Relaxed structures: amorphous Ge9As5Sb5Se81

A learned potential made each cell by melting and quenching, and DFT then relaxed it at 0 K.

A cell of the glass, with its volume free (5 As, 9 Ge, 5 Sb and 81 Se atoms), relaxed in r2SCAN+rVV10:
100
Lattice="14.4693 0 0 0 14.4693 0 0 0 14.4693" pbc="T T T"
Se 3.506 7.573 0.179
Se 7.534 10.741 0.404
Ge 0.114 12.622 0.355
Se 14.025 10.406 1.029
Se 7.216 4.574 1.115
Se 9.795 7.561 1.092
Se 5.404 11.495 1.08
Se 11.944 0.412 1.209
Se 1.491 5.262 1.164
Se 7.626 2.265 1.335
Ge 12.757 4.977 1.453
Se 0.07 3.413 1.592
Se 10.783 3.709 1.592
Se 11.818 10.756 1.811
Ge 9.253 5.467 2.029
Se 14.041 14.232 2.059
Se 2.448 10.045 2.438
Se 10.284 13.853 2.507
Se 6.017 7.932 2.612
Se 4.047 2.77 2.657
Ge 4.806 9.952 2.802
Se 4.451 5.12 2.986
Se 13.177 6.57 3.128
Ge 6.213 2.034 3.264
Se 2.253 5.803 3.342
Sb 10.97 7.96 3.416
Se 8.955 10.49 3.585
Se 6.132 14.196 3.824
Se 2.465 13.926 3.932
Se 9.626 1.122 3.962
Sb 12.617 11.723 4.147
Se 9.269 6.104 4.336
Ge 1.639 10.225 4.665
Se 13.837 9.504 4.825
Sb 7.187 8.731 4.916
Se 7.27 3.374 4.974
Se 5.372 10.646 5
Se 4.322 0.057 5.265
Se 10.276 11.247 5.348
Se 1.452 12.501 5.455
Se 14.323 1.955 5.586
Se 13.017 3.858 5.87
Se 2.962 8.712 5.962
Se 10.551 0.656 6.091
Se 3.219 3.435 6.275
Se 5.836 6.935 6.351
Se 1.227 7.187 6.458
Se 7.489 12.737 6.588
Se 6.803 2.13 6.884
Se 11.623 7.166 6.911
Ge 8.399 0.381 7.088
Se 1.693 1.871 7.091
Se 8.322 9.378 7.329
Se 11.412 3.518 7.587
As 12.769 9.071 7.81
Se 13.614 13.437 7.771
As 3.444 5.119 8.012
Se 8.336 5.572 8.051
As 7.05 7.573 8.297
Se 0.411 7.996 8.489
Se 0.146 11.515 8.716
Se 10.599 11.765 8.847
As 8.17 12.22 8.86
Sb 12.114 5.618 8.982
Se 11.729 13.826 9.127
Se 1.457 4.792 9.295
Se 5.104 4.058 9.44
Se 8.303 0.13 9.462
Se 3.65 11.174 9.638
Se 5.059 13.011 9.571
Se 4.1 1.988 9.835
Se 9.668 5.773 9.973
Se 11.79 8.601 9.981
Se 1.6 11.957 10.525
Se 0.39 1.318 10.58
Ge 2.107 2.957 10.66
Se 3.974 7.357 10.835
Se 10.574 2.15 10.867
Se 8.635 10.073 11.364
Se 1.798 7.952 11.555
Se 13.212 9.62 11.603
Se 12.244 3.444 11.757
Se 5.283 12.836 12.014
Se 11.171 5.448 12.659
Sb 6.501 9.583 12.783
Se 13.591 13.32 12.772
Se 2.289 3.765 12.94
Ge 4.772 6.457 12.903
Se 6.276 0.164 12.997
As 0.13 1.037 12.992
Se 7.076 7.007 12.958
Se 10.134 10.821 13.01
Se 9.713 1.529 13.091
Se 8.62 13.992 13.142
Se 11.616 9.018 13.234
Se 4.589 4.089 13.26
Se 2.514 9.286 13.323
Se 13.121 6.057 13.765
Se 2.39 0.57 13.861
Se 2.421 12.721 14.326

A cell of the glass, with its volume free (5 As, 9 Ge, 5 Sb and 81 Se atoms), relaxed in r2SCAN+rVV10:
100
Lattice="14.5835 0 0 0 14.5835 0 0 0 14.5835" pbc="T T T"
Se 11.92 4.341 0.095
Se 9.52 4.409 0.377
Se 10.518 0.568 0.57
Se 3.692 4.756 0.841
Se 12.894 10.023 0.898
Se 9.379 9.862 1.048
Se 12.757 6.26 1.134
Se 6.966 13.992 1.127
Se 6.518 7.257 1.17
Se 1.092 14.018 1.161
Se 5.87 3.759 1.322
Se 2.226 10.553 1.396
Se 12.026 13.744 1.686
Se 4.792 0.007 1.861
Se 13.877 0.582 2.126
Se 0.454 4.01 2.27
Se 3.34 6.541 2.277
Ge 7.488 9.129 2.305
Se 9.26 5.354 2.468
Se 5.891 10.859 2.686
Ge 1.433 12.292 2.77
Se 2.375 2.759 2.912
Se 7.397 12.64 2.959
Se 0.367 7.975 3.186
Se 11.884 2.802 3.528
Se 7.865 1.792 3.706
Se 13.868 11.689 3.69
Ge 9.603 3.429 3.861
Sb 1.452 5.689 3.963
Se 10.553 8.947 4.282
Se 8.26 8.237 4.366
Se 5.599 4.673 4.54
Se 10.451 11.249 4.524
Se 3.019 12.515 4.53
Se 3.117 8.579 4.597
Se 1.759 1.416 4.744
Se 12.557 5.988 4.814
Se 13.435 8.219 4.946
Se 5.438 8.588 5.157
Ge 7.13 3.137 5.534
Se 14.043 13.062 5.641
Se 12.456 2.022 5.669
Sb 1.92 10.54 5.881
Se 12.057 14.303 5.871
Se 9.214 4.171 6.08
Se 5.192 0.237 6.205
Ge 5.56 6.426 6.161
Se 2.481 2.711 6.574
Se 8.832 13.565 6.791
Se 9.961 11.534 6.872
Sb 6.397 12.632 6.973
Se 12.391 5.412 7.079
Se 6.335 1.915 7.421
Se 3.627 6.082 7.49
Se 7.51 6.476 7.502
Se 14.554 5.265 7.947
Se 3.527 10.847 7.92
Se 0.631 2.993 7.973
Se 12.786 10.867 8.252
Se 0.731 13.627 8.652
Se 0.183 9.66 8.766
Se 6.503 8.114 8.967
Se 2.774 0.088 9.171
Ge 1.633 11.483 9.243
Se 9.56 4.018 9.486
Ge 4.767 6.568 9.505
Se 6.177 13.279 9.517
As 9.901 1.668 9.61
Se 12.32 1.757 9.634
Se 11.335 10.029 9.917
Se 3.808 3.271 9.986
Se 7.45 11.549 10.4
Se 9.074 7.438 10.526
Se 5.627 4.602 10.561
Se 3.027 7.541 10.834
Se 11.343 6.737 10.865
Se 5.688 10.069 11.123
As 1.861 4.249 11.191
Se 12.72 3.263 11.407
Se 2.148 11.741 11.541
Ge 2.603 14.1 11.491
As 10.615 4.511 11.593
Se 11.861 11.04 11.94
Se 10.304 12.845 11.926
Se 9.39 1.505 11.984
Se 0.711 0.777 12.334
Se 13.957 7.968 12.306
Se 3.046 5.873 12.513
Se 8.008 6.998 12.599
Se 4.663 14.268 12.645
Sb 11.579 0.357 12.764
Ge 6.839 9.062 12.967
Se 1.563 2.807 13.148
Se 1.139 8.419 13.78
Se 8.173 10.832 13.84
Se 5.784 2.567 13.936
Sb 11.959 8.1 13.987
Se 5.013 8.416 14.337
As 0.412 10.614 14.352
As 3.932 1.07 14.502

A cell of the glass, with its volume free (5 As, 9 Ge, 5 Sb and 81 Se atoms), relaxed in r2SCAN+rVV10:
100
Lattice="14.5089 0 0 0 14.5089 0 0 0 14.5089" pbc="T T T"
Se 6.172 1.626 0.038
As 0.708 3.98 0.203
Se 6.415 6.49 0.151
Se 14.245 7.705 0.244
Se 9.757 8.896 0.328
Se 6.376 13.827 0.38
Se 6.455 10.429 0.688
Ge 10.287 12.955 1.083
Se 8.031 2.516 1.203
Se 3.236 6.19 1.287
Se 10.965 0.703 1.367
Se 2.815 13.687 1.504
Se 12.36 11.892 1.567
Se 3.077 10.09 1.74
Ge 13.1 14.179 1.694
Sb 5.236 4.507 2.004
As 5.189 9.158 2.374
As 5.026 13.471 2.397
Se 0.131 4.132 2.525
Se 8.493 12.408 2.626
Se 8.941 5.301 2.956
Sb 1.971 1.083 3.107
Ge 2.104 5.347 3.15
Se 5.411 1.223 3.191
Se 12.434 6.958 3.247
Se 8.391 8.815 3.68
Se 14.171 14.461 3.766
As 2.127 10.146 3.938
Se 9.658 10.781 3.918
Se 6.807 5.064 4.007
Se 12.523 9.18 3.977
Se 11.225 2.615 4.117
Se 3.747 4.097 4.262
Se 5.773 10.658 4.267
Se 1.116 6.932 4.598
Sb 10.38 6.406 4.839
Se 9.221 1.61 4.891
Se 3.038 8.216 5.033
Se 3.727 11.633 4.978
Se 9.897 13.955 5.31
Ge 4.888 0.787 5.471
Se 2.557 0.335 5.558
Se 7.07 8.429 5.713
Se 11.559 4.213 5.769
Se 13.808 9.295 5.957
Se 6.239 13.505 6.231
Se 12.528 12.251 6.532
Se 7.759 6.339 6.582
Se 5.597 2.535 6.874
Se 1.119 3.189 7.066
Se 11.22 14.049 7.322
Se 14.044 1.464 7.495
Se 12.344 8.589 7.664
Se 9.182 10.869 7.773
Se 4.946 10.339 8.039
Sb 6.92 0.659 8.136
Se 14.415 4.891 8.097
Ge 11.55 10.787 8.14
Se 2.247 7.487 8.292
Se 9.21 6.602 8.515
Se 0.61 14.194 8.519
Se 1.043 10.992 8.64
Se 10.772 3.195 8.845
Se 8.747 4.371 9.088
Se 8.648 12.398 9.418
Se 6.46 9.277 9.49
Se 4.984 14.132 9.511
Sb 3.014 9.584 9.646
Se 4.306 5.008 9.957
Ge 2.285 6.196 10.256
Se 12.046 11.593 10.334
Se 0.389 4.745 10.382
Ge 14.151 10.47 10.493
Se 13.747 8.125 10.803
Se 6.96 2.377 10.865
Se 0.295 14.284 10.877
Se 7.256 10.955 10.991
Se 11.422 2.747 11.085
Se 11.128 0.468 11.296
Se 9.925 8.97 11.26
Se 8.412 7.177 11.645
As 5.466 0.611 11.662
Se 4.974 11.553 12.001
Se 2.327 13.919 11.97
Se 3.283 1.627 12.171
Se 4.364 4.367 12.235
Se 2.694 7.286 12.363
Se 8.989 14.446 12.365
Se 6.665 4.162 12.55
Se 0.798 10.865 12.553
Ge 0.661 8.47 12.68
Se 11.366 8.672 13.107
Se 5.203 9.674 13.312
Se 9.643 12.418 13.312
Se 13.715 5.665 13.741
Se 9.385 3.238 13.821
Ge 8.608 6.934 14.035
Se 13.373 2.508 14.139
Se 14.468 0.437 14.369
Se 10.319 5.263 14.42

A cell of the glass, with its volume free (5 As, 9 Ge, 5 Sb and 81 Se atoms), relaxed in r2SCAN+rVV10:
100
Lattice="14.4915 0 0 0 14.4915 0 0 0 14.4915" pbc="T T T"
Se 10.535 6.321 0.224
Se 12.561 5.149 0.295
Se 10.597 12.942 0.277
Se 7.6 3.651 0.631
Se 4.273 2.142 0.72
Sb 1.534 8.368 0.764
Se 1.278 4.507 0.87
Se 4.669 14.454 1.156
Se 10.846 9.67 1.44
Se 3.896 11.244 1.425
Se 2.615 13.14 1.624
Se 13.478 1.003 1.691
Ge 13.193 9.69 1.697
Se 8.862 12.757 1.905
Se 7.4 5.533 2.069
Ge 9.771 5.614 2.362
Se 14.177 7.679 2.488
Ge 2.891 4.928 2.557
Se 7.828 9.039 2.707
Se 3.908 7.111 2.764
Se 13.871 11.687 2.823
Se 4.486 3.214 2.857
Se 10.442 3.371 2.893
Se 14.364 2.59 3.188
Se 10.282 14.095 3.311
As 10.074 9.244 3.674
Se 7.152 1.312 3.767
Se 5.836 12.145 4.017
Se 10.472 6.91 4.223
Se 6.326 9.823 4.301
Se 1.417 4.966 4.442
Se 2.246 10.038 4.708
Se 4.825 6.726 4.908
Ge 14.471 10.764 4.91
Se 13.303 14.169 5.018
Ge 0.553 1.257 5.076
Se 2.817 0.551 5.23
Se 10.129 3.433 5.21
Sb 7.479 3.366 5.357
Se 9.714 13.315 5.402
Se 13.213 8.817 5.463
Ge 7.659 0.066 5.703
Ge 3.01 5.63 6.016
Se 5.961 12.966 6.208
Se 14.153 12.538 6.504
Se 8.753 9.108 6.896
Ge 2.405 9.164 6.906
Ge 2.769 2.01 7.114
Se 0.457 2.506 7.133
Se 4.187 3.944 7.217
Se 7.478 1.73 7.412
Se 1.639 6.976 7.434
Se 4.699 9.542 7.528
Se 12.37 9.474 7.625
Se 10.623 7.943 7.726
Se 8.286 5.365 8.024
As 2.873 12.157 8.143
Se 11.382 1.188 8.209
Se 1.031 10.53 8.333
Se 6.536 6.695 8.818
Se 7.922 10.233 8.785
Se 3.725 0.907 9.016
Se 9.744 14.222 8.993
Se 12.428 4.991 9.115
Se 11.232 12.401 9.327
Se 4.269 10.722 9.529
Se 1.969 13.921 9.527
Se 9.04 4.026 9.848
Sb 14.338 7.33 10.047
Se 12.568 1.284 10.223
As 7.945 8.209 10.168
As 13.235 13.431 10.265
Se 14.404 4.757 10.378
Se 3.504 6.51 10.614
Se 10.671 5.51 10.667
Se 11.821 9.732 10.976
Se 5.693 13.143 11.143
Se 5.787 4.047 11.412
Se 1.983 8.082 11.482
Se 6.132 8.62 11.73
Se 6.107 0.846 11.882
Se 12.593 7.675 11.94
Se 9.817 1.214 12.213
Se 3.633 12.498 12.213
Se 9.847 9.671 12.316
As 3.69 4.878 12.443
Sb 9.242 12.245 12.624
Se 12.831 12.969 12.587
Se 12.438 3.456 13.207
Sb 7.15 5.359 13.186
Se 7.814 0.74 13.504
Se 3.692 10.617 13.582
Se 1.438 6.23 13.676
Se 7.228 9.102 13.789
Se 0.383 13.259 13.77
Se 11.243 1.59 14.077
Se 14.288 9.917 14.088
Se 7.187 11.435 14.062
Se 4.828 6.101 14.151
Se 0.517 1.023 14.333

A cell of the glass, with its volume free (5 As, 9 Ge, 5 Sb and 81 Se atoms), relaxed in r2SCAN+rVV10:
100
Lattice="14.5207 0 0 0 14.5207 0 0 0 14.5207" pbc="T T T"
Ge 0.365 7.446 0.281
Se 10.849 13.584 0.327
Ge 8.9 0.443 0.378
Se 4.883 6.491 0.467
Se 8.467 8.44 0.459
Se 4.19 2.746 0.555
Se 12.518 2.315 0.665
Se 9.936 6.618 0.653
Se 14.078 5.393 1.186
Se 4.707 11.923 1.182
Se 5.421 9.69 1.277
Se 1.967 8.539 1.662
Se 7.127 4.195 1.826
Se 14.026 1.538 2.293
Se 11.443 7.193 2.356
Se 13.717 11.715 2.517
Se 8.146 0.764 2.641
Se 3.822 1.873 2.687
Se 8.829 2.993 2.874
Se 10.349 10.539 3.045
Se 4.366 12.48 3.429
Se 12.58 0.323 3.646
Se 11.091 5.291 3.735
Se 0.656 12.918 3.872
Se 9.042 12.256 3.993
Se 4.535 3.691 4.13
Se 7.517 8.066 4.065
Se 2.463 11.361 4.124
Se 12.373 10.614 4.192
Se 0.852 5.766 4.327
Se 5.512 6.887 4.423
Se 14.035 7.686 4.59
Se 3.858 8.483 4.845
Se 1.181 2.365 5.062
Se 11.677 1.824 5.304
Se 6.481 0.573 5.702
Se 2.739 0.728 5.681
Ge 4.671 2.114 5.87
Sb 12.19 6.324 5.864
Se 8.009 11.329 5.882
Ge 8.573 7.503 6.128
Se 10.73 8.467 6.069
Se 10.724 14.476 6.34
Se 8.703 5.147 6.441
Sb 1.875 5.312 6.687
Se 0.324 3.263 7.081
As 3.843 8.673 7.265
Se 1.726 9.874 7.3
As 2.97 11.989 7.343
Se 14.393 14.208 7.367
Se 5.014 10.733 7.757
Se 9.035 12.246 7.839
Se 5.931 14.13 7.804
Se 4.814 3.274 7.96
Se 7.305 8.098 8.046
Se 8.563 2.334 8.14
Se 0.472 6.873 8.313
Se 12.393 10.298 8.397
Sb 12.097 14.081 8.562
Sb 7.779 5.602 8.827
Ge 6.398 1.719 8.854
Se 10.16 10.552 9.036
Se 1.377 0.171 9.11
Se 13.764 5.147 9.302
Se 10.405 5.937 9.287
Se 12.122 2.039 9.358
Se 4.149 6.262 9.611
Se 2.384 12.614 9.595
As 13.745 11.55 10.048
Sb 9.79 2.274 10.455
Se 0.741 3.714 10.486
Se 6.111 12.479 10.566
Se 3.804 8.302 10.698
Se 9.561 14.206 10.912
Se 0.47 9.666 11.024
Se 6.218 1.783 11.213
Se 9.383 8.388 11.424
Se 4.248 4.888 11.531
Se 10.973 6.562 11.472
Se 5.97 8.402 11.649
Ge 7.334 14.228 11.674
Se 12.241 11.717 11.959
Se 13.859 3.303 12.315
Se 4.652 11.965 12.344
Se 1.134 13.432 12.617
Se 7.962 5.396 12.763
Ge 5.761 6.293 12.778
Se 1.432 6.585 12.839
Se 3.397 13.905 12.897
Ge 13.943 10.416 13.004
Se 9.633 9.681 13.325
Se 12.288 0.506 13.685
Ge 0.731 4.545 13.837
Se 9.468 2.535 13.906
Se 2.104 2.583 14.003
As 7.257 3.43 14.004
Se 6.97 13.915 13.994
Se 0.828 11.829 14.343
Se 12.944 8.767 14.38
As 3.706 8.571 14.516

A cell of the glass, with its volume free (5 As, 9 Ge, 5 Sb and 81 Se atoms), relaxed in r2SCAN+rVV10:
100
Lattice="14.5027 0 0 0 14.5027 0 0 0 14.5027" pbc="T T T"
Sb 3.931 3.181 0.081
Se 2.05 1.368 0.364
As 13.766 11.332 0.493
Se 8.877 11.751 0.688
Se 6.671 0.832 0.907
Se 12.633 1.416 1.074
Se 6.646 11.184 1.06
Se 9.654 3.453 1.314
Ge 12.779 8.171 1.456
Se 10.877 6.798 1.567
Se 2.585 4.718 1.672
Se 14.231 2.97 1.855
Se 1.537 9.033 1.9
Se 0.22 13.028 1.922
Se 5.582 2.622 2.035
Se 12.309 10.388 2.145
Sb 2.305 11.624 2.609
Se 0.055 7.449 2.837
Se 3.382 14.204 2.997
Se 4.965 7.112 3.389
Se 8.019 9.506 3.417
Se 13.34 4.314 3.583
Se 8.408 5.7 3.663
Se 8.902 13.103 3.812
Se 5.443 13.585 3.79
As 9.835 10.919 4.296
Se 10.963 1.699 4.418
Se 4.145 8.973 4.487
Se 4.632 5.12 4.612
Se 12.355 12.828 4.748
Ge 8.666 7.725 4.838
Se 7.652 2.423 4.967
Se 10.981 8.148 5.083
Se 0.231 0.893 5.155
Ge 13.1 2.615 5.236
Ge 6.909 4.672 5.183
Se 2.02 11.577 5.231
Se 5.919 10.318 5.589
As 1.027 9.42 5.771
Se 5.24 0.394 5.855
As 9.75 3.273 5.923
Sb 10.318 13.928 5.92
Se 11.695 6.117 6.252
Se 1.909 1.901 6.641
Se 8.96 11.349 6.601
Se 7.195 7.661 6.748
As 13.851 12.544 6.659
Se 13.572 10.17 6.965
Se 3.101 14.484 7.064
Se 12.531 3.552 7.282
Se 7.588 5.388 7.341
Se 4.84 11.26 7.441
Se 6.742 14.039 7.551
Se 2.469 8.651 7.661
Se 0.986 4.868 7.879
Se 9.821 2.041 8.038
Se 4.334 3.329 8.05
Se 12.751 7.266 8.094
Se 10.157 9.96 8.066
Se 3.254 5.358 8.372
Se 12.334 13.369 8.425
Se 7.563 1.49 8.585
Se 6.368 10.468 9.181
Se 1.067 8.388 9.494
Ge 11.154 11.585 9.461
Se 2.024 13.453 9.71
Se 13.444 2.113 9.776
Se 12.486 6.063 10.07
Se 8.96 7.285 10.062
Se 4.719 2.343 10.21
Sb 0.09 4.399 10.283
Se 9.616 5.029 10.483
Se 0.382 11.908 10.51
Se 7.444 4.021 10.712
Se 5.329 7.529 10.735
Se 6.065 11.989 10.841
Se 12.277 10.143 11.002
Se 9.813 12.839 10.966
Se 1.653 10.018 11.1
Se 2.641 2.669 11.214
Ge 1.638 0.497 11.485
Se 7.474 8.048 11.669
Se 13.883 1.106 11.882
Se 4.482 5.89 12.133
Se 10.137 1.701 12.504
Se 4.472 11.11 12.464
Ge 11.019 11.486 12.531
Ge 8.102 2.918 12.708
Se 6.371 1.31 13.123
Se 12.647 4.608 13.334
Sb 11.084 6.716 13.481
Se 2.576 14.064 13.454
Se 13.297 8.168 13.633
Se 3.195 7.306 13.658
Se 9.611 10.015 13.727
Se 12.23 12.953 13.923
Ge 11.307 2.873 14.225
Se 5.233 12.481 14.181
Se 8.322 4.668 14.315
Se 1.581 5.815 14.312
